Relaxed point defects in Sr3Te2Br2 (R-3m)

Each is one defect in a periodic cell, named by the atoms that it adds and removes. Nearby atoms may have rearranged, and its site needn't be the most stable one. Unless it was free, the lattice is the bulk crystal's, which may come from another functional.

Rb in place of one Sr atom (Br14RbSr20Te14, charge +1), relaxed in r2SCAN+rVV10:
49
Lattice="-11.6543 -4.0372 0 -9.3235 8.0744 0 -2.3309 -1.3457 -13.7106" pbc="T T T"
Sr -13.882 2.745 -13.698
Te -9.374 -0.002 -11.907
Te -11.617 -4.022 -11.849
Te -14.048 -0.074 -11.815
Te -18.555 -0.009 -11.839
Te -11.548 4.024 -11.8
Te -4.956 -0.823 -11.516
Te -15.682 4.78 -11.5
Sr -7.141 1.285 -9.869
Sr -11.635 1.38 -9.887
Sr -9.254 5.365 -9.891
Sr -9.302 -2.588 -9.846
Sr -13.78 -2.711 -9.726
Sr -16.267 1.04 -9.668
Br -18.472 2.742 -8.537
Br -16.325 -1.691 -8.413
Br -11.58 -1.279 -8.325
Br -9.334 2.728 -8.349
Br -13.974 2.112 -8.192
Rb -13.969 5.371 -8.155
Br -11.109 6.927 -8.18
Br -7.49 -1.044 -8.09
Br -16.258 4.106 -5.474
Br -11.789 4.059 -5.462
Br -6.98 4.087 -5.518
Br -11.612 -3.996 -5.399
Br -14.024 -0.055 -5.357
Br -4.679 -0.076 -5.442
Br -9.457 0.078 -5.341
Sr -7.039 1.382 -4.05
Sr -13.991 -2.731 -3.972
Sr -9.342 -2.648 -4.003
Sr -16.328 1.402 -4.015
Sr -9.37 5.386 -4.045
Sr -11.741 1.374 -3.915
Sr -14.006 5.405 -3.84
Te -18.684 2.698 -2.064
Te -4.681 2.751 -2.07
Te -11.716 -1.389 -1.957
Te -7.07 -1.346 -2.022
Te -9.346 2.724 -2.044
Te -11.663 6.734 -1.989
Te -14.001 2.768 -1.913
Sr -4.803 0.091 -0.27
Sr -14.01 0.06 -0.158
Sr -9.386 0.019 -0.097
Sr -16.442 4.003 -0.146
Sr -7.011 4.056 -0.082
Sr -9.328 7.988 -0.028

Rb in place of one Sr atom (Br14RbSr20Te14, charge -1), relaxed in r2SCAN+rVV10:
49
Lattice="-11.6543 -4.0372 0 -9.3235 8.0744 0 -2.3309 -1.3457 -13.7106" pbc="T T T"
Sr -6.965 -1.365 -13.677
Sr -13.983 2.718 -13.679
Sr -11.678 6.715 -13.682
Te -11.656 -4.027 -11.821
Te -18.649 -0.006 -11.807
Te -13.973 -0.006 -11.819
Te -9.334 -0.011 -11.823
Te -4.665 0.022 -11.779
Te -16.339 4.018 -11.782
Te -11.624 4.023 -11.79
Sr -16.311 1.33 -9.855
Sr -7.01 1.341 -9.858
Sr -9.319 5.394 -9.857
Sr -13.989 -2.683 -9.841
Sr -9.331 -2.703 -9.843
Sr -11.643 1.343 -9.846
Rb -13.988 5.378 -9.295
Br -16.344 -1.364 -8.353
Br -11.654 -1.345 -8.362
Br -18.623 2.677 -8.353
Br -9.324 2.72 -8.354
Br -7.359 -1.138 -8.21
Br -13.982 2.265 -8.21
Br -11.292 6.939 -8.209
Br -4.659 -0.031 -5.42
Br -16.291 4.037 -5.417
Br -11.675 4.041 -5.423
Br -6.985 4.037 -5.414
Br -11.592 -4.01 -5.341
Br -13.998 -0.072 -5.337
Br -9.378 0.033 -5.338
Sr -13.979 -2.733 -3.91
Sr -9.29 -2.674 -3.911
Sr -16.311 1.341 -3.92
Sr -6.993 1.342 -3.939
Sr -11.689 1.352 -3.911
Sr -13.98 5.377 -3.903
Sr -9.323 5.385 -3.943
Te -11.655 -1.361 -1.972
Te -6.973 -1.337 -1.971
Te -18.649 2.695 -1.978
Te -13.983 2.693 -1.965
Te -9.334 2.703 -1.989
Te -4.667 2.67 -1.982
Te -11.649 6.716 -1.967
Sr -13.988 -0.019 -0.015
Sr -9.326 0.002 -0.043
Sr -16.307 4.037 -0.012
Sr -6.999 4.037 -0.023

Rb in place of one Sr atom (Br14RbSr20Te14, charge +3), relaxed in r2SCAN+rVV10:
49
Lattice="-11.6543 -4.0372 0 -9.3235 8.0744 0 -2.3309 -1.3457 -13.7106" pbc="T T T"
Te -11.655 -4.091 -11.851
Te -18.717 -0.11 -11.837
Te -4.678 -0.122 -11.806
Te -14.138 -0.049 -11.846
Te -9.443 -0.039 -11.841
Te -11.744 4.137 -11.808
Te -14.186 5.262 -11.044
Sr -11.788 1.319 -9.855
Sr -13.992 -2.73 -9.846
Sr -7.235 1.267 -9.791
Sr -9.236 5.39 -9.777
Sr -9.747 -2.622 -9.641
Sr -16.443 0.865 -9.638
Br -7.175 -1.536 -8.79
Br -14.264 2.649 -8.826
Br -18.491 2.727 -8.48
Br -9.504 2.696 -8.367
Br -16.434 -1.774 -8.282
Br -11.92 -1.204 -8.234
Br -11.093 7.019 -8.207
Rb -13.797 5.502 -7.463
Br -14.066 0.032 -5.49
Br -9.309 -0.041 -5.509
Br -7.03 4.023 -5.521
Br -11.544 -4.01 -5.374
Br -16.232 4.098 -5.418
Br -4.708 -0.078 -5.302
Br -11.752 4.009 -5.344
Sr -13.96 -2.699 -4.05
Sr -16.364 1.351 -4.051
Sr -9.277 -2.672 -3.958
Sr -11.681 1.281 -4.032
Sr -7.053 1.343 -4.006
Sr -9.355 5.369 -4.037
Sr -14.016 5.374 -3.691
Te -18.697 2.608 -2.052
Te -4.671 2.677 -2.078
Te -11.688 -1.339 -2.047
Te -9.363 2.655 -2.044
Te -7.035 -1.37 -1.864
Te -14.034 2.671 -1.924
Te -11.658 6.73 -1.91
Sr -11.605 -3.989 -0.202
Sr -14.035 -0.002 -0.178
Sr -11.6 3.945 -0.154
Sr -6.985 3.924 -0.199
Sr -9.419 -0.019 -0.058
Sr -4.723 0.1 -0.15
Sr -16.504 3.892 -0.143

Rb in place of one Sr atom (Br14RbSr20Te14, atomic moments summing to 0.6 μB), relaxed in r2SCAN+rVV10:
49
Lattice="-11.6543 -4.0372 0 -9.3235 8.0744 0 -2.3309 -1.3457 -13.7106" pbc="T T T"
Sr -6.966 -1.359 -13.692
Sr -2.346 -1.351 -13.699
Sr -13.983 2.697 -13.704
Te -11.644 -4.026 -11.813
Te -18.665 -0.003 -11.806
Te -13.977 0 -11.813
Te -9.329 -0.002 -11.814
Te -4.662 0.002 -11.765
Te -16.322 4.029 -11.765
Te -11.643 4.036 -11.77
Sr -13.99 -2.667 -9.806
Sr -9.338 -2.681 -9.796
Sr -16.31 1.329 -9.813
Sr -11.647 1.341 -9.8
Sr -7.013 1.353 -9.816
Sr -9.313 5.416 -9.804
Rb -13.989 5.398 -9.167
Br -16.345 -1.362 -8.337
Br -11.659 -1.339 -8.339
Br -18.613 2.692 -8.339
Br -9.331 2.731 -8.343
Br -7.389 -1.11 -8.169
Br -13.985 2.247 -8.176
Br -11.265 6.97 -8.171
Br -4.661 -0.048 -5.427
Br -16.285 4.038 -5.418
Br -11.681 4.04 -5.427
Br -6.986 4.03 -5.419
Br -11.588 -4.018 -5.348
Br -14 -0.076 -5.348
Br -9.377 0.027 -5.345
Sr -16.311 1.333 -3.952
Sr -6.991 1.331 -3.967
Sr -9.323 5.376 -3.971
Sr -13.978 -2.745 -3.94
Sr -9.287 -2.678 -3.931
Sr -11.693 1.345 -3.935
Sr -13.979 5.368 -3.911
Te -11.658 -1.362 -1.968
Te -6.97 -1.339 -1.961
Te -18.648 2.69 -1.97
Te -13.991 2.684 -1.958
Te -9.333 2.7 -1.99
Te -4.666 2.671 -1.977
Te -11.645 6.712 -1.957
Sr -13.983 -0.026 -0.015
Sr -9.326 0.003 -0.046
Sr -16.309 4.034 -0.026
Sr -7.002 4.025 -0.042

Rb in place of one Sr atom (Br14RbSr20Te14, charge +2, atomic moments summing to 0.6 μB), loosely relaxed in r2SCAN+rVV10:
49
Lattice="-11.6543 -4.0372 0 -9.3235 8.0744 0 -2.3309 -1.3457 -13.7106" pbc="T T T"
Te -9.36 -0.045 -11.868
Te -11.605 -4.049 -11.846
Te -18.645 -0.057 -11.839
Te -14.093 -0.057 -11.84
Te -11.667 4.036 -11.8
Te -4.737 -0.164 -11.722
Te -14.765 5.254 -11.278
Sr -13.893 -2.749 -9.795
Sr -11.715 1.322 -9.85
Sr -7.196 1.323 -9.795
Sr -9.26 5.392 -9.844
Sr -9.464 -2.582 -9.746
Sr -16.351 0.896 -9.629
Br -18.454 2.743 -8.546
Br -14.103 2.265 -8.369
Br -16.365 -1.746 -8.292
Br -11.724 -1.292 -8.289
Br -9.447 2.74 -8.35
Br -7.497 -1.098 -8.156
Br -11.149 6.934 -8.2
Rb -13.981 5.435 -7.772
Br -6.998 4.033 -5.539
Br -11.58 -4.02 -5.411
Br -4.678 -0.131 -5.38
Br -14.03 -0.041 -5.416
Br -9.428 0.034 -5.363
Br -11.816 4.033 -5.425
Br -16.253 4.096 -5.422
Sr -9.368 5.355 -4.083
Sr -13.966 -2.73 -4.02
Sr -9.328 -2.663 -3.972
Sr -7.034 1.336 -4.042
Sr -16.343 1.351 -4.044
Sr -11.737 1.327 -3.95
Sr -14.011 5.371 -3.747
Te -18.708 2.633 -2.081
Te -9.344 2.681 -2.056
Te -4.685 2.696 -2.089
Te -11.702 -1.379 -1.993
Te -11.639 6.731 -1.984
Te -7.033 -1.371 -1.934
Te -14.025 2.708 -1.914
Sr -14.037 0.002 -0.169
Sr -4.717 0.081 -0.216
Sr -16.503 3.914 -0.172
Sr -9.389 -0.011 -0.086
Sr -20.949 4.012 -0.107
Sr -11.559 4.011 -0.13
Sr -7.003 3.983 -0.14
